Relaxed structures: Si0.875Ge0.125/Si0.75Ge0.25 on Si(001)

Each layer is strained to the substrate's lattice, and an alloy is one quasirandom cell.

A superlattice of the two layers (Ge16Si80), relaxed in r2SCAN:
96
Lattice="7.682 0 0 0 7.682 0 0 0 32.9739" pbc="T T T"
Si 3.831 0.002 0.681
Si 3.84 3.837 0.668
Si 0.002 3.868 0.685
Si 0.011 7.654 0.697
Si 1.922 3.846 2.033
Si 5.76 3.849 2.038
Si 5.761 7.672 2.039
Si 1.922 7.676 2.056
Si 1.897 1.928 3.382
Si 5.786 1.92 3.386
Si 1.928 5.752 3.412
Si 5.754 5.76 3.415
Si 0.007 1.925 4.765
Ge 3.835 1.925 4.767
Si 0.004 5.755 4.764
Si 3.838 5.755 4.785
Si 0.004 3.842 6.136
Si 0.029 7.679 6.113
Si 3.813 7.663 6.145
Si 3.838 3.857 6.168
Ge 5.77 0.017 7.497
Si 1.913 3.847 7.519
Si 5.77 3.823 7.499
Si 1.912 7.675 7.518
Si 1.897 1.921 8.868
Si 5.786 1.945 8.888
Ge 5.765 5.733 8.917
Si 1.917 5.76 8.894
Si 0.005 1.926 10.26
Ge 3.837 1.926 10.264
Si 0.028 5.757 10.283
Si 3.812 5.757 10.287
Si 0.001 0.001 11.622
Si 0.01 3.841 11.635
Si 3.831 3.862 11.666
Si 3.84 7.662 11.652
Si 1.91 3.844 13.017
Si 5.772 3.849 13
Si 1.911 7.68 12.992
Si 5.771 7.676 12.998
Si 1.895 1.911 14.346
Si 5.787 1.921 14.349
Si 1.91 5.772 14.369
Si 5.772 5.763 14.374
Si 0.006 1.914 15.732
Ge 3.835 1.917 15.727
Si 0.003 5.77 15.746
Si 3.837 5.768 15.719
Si 0.001 0.005 17.116
Si 0.029 3.838 17.084
Si 3.811 3.871 17.091
Si 3.839 7.654 17.112
Si 5.753 0.013 18.467
Ge 5.76 3.828 18.453
Si 1.922 3.85 18.478
Si 1.928 7.675 18.478
Si 1.951 1.919 19.825
Si 5.728 1.902 19.842
Si 1.92 5.765 19.858
Ge 5.761 5.783 19.89
Ge 0 1.912 21.197
Si 3.837 1.937 21.224
Si 0.032 5.77 21.245
Si 3.808 5.745 21.257
Ge 3.838 0.008 22.642
Si 3.816 3.833 22.613
Ge 0.025 3.855 22.636
Ge 0.002 7.668 22.666
Si 1.926 0.026 24.047
Si 1.95 3.815 24.024
Ge 5.73 3.844 24.043
Si 5.756 7.68 24.066
Si 1.926 1.921 25.408
Si 5.757 1.901 25.436
Ge 1.928 5.761 25.412
Si 5.754 5.782 25.442
Si 0.011 1.919 26.778
Si 3.831 1.914 26.786
Si 3.857 5.77 26.813
Si 7.666 5.764 26.805
Si 0.024 3.834 28.142
Si 3.817 3.837 28.138
Si 0.006 0.009 28.161
Si 3.835 0.006 28.166
Si 5.76 0.027 29.511
Si 1.925 3.843 29.526
Ge 5.758 3.812 29.514
Si 1.922 7.68 29.534
Si 1.943 1.921 30.884
Si 5.739 1.893 30.912
Si 1.923 5.761 30.901
Ge 5.76 5.79 30.921
Ge 0.006 1.915 32.283
Si 3.835 1.914 32.279
Si 0.028 5.765 32.289
Si 3.814 5.766 32.296
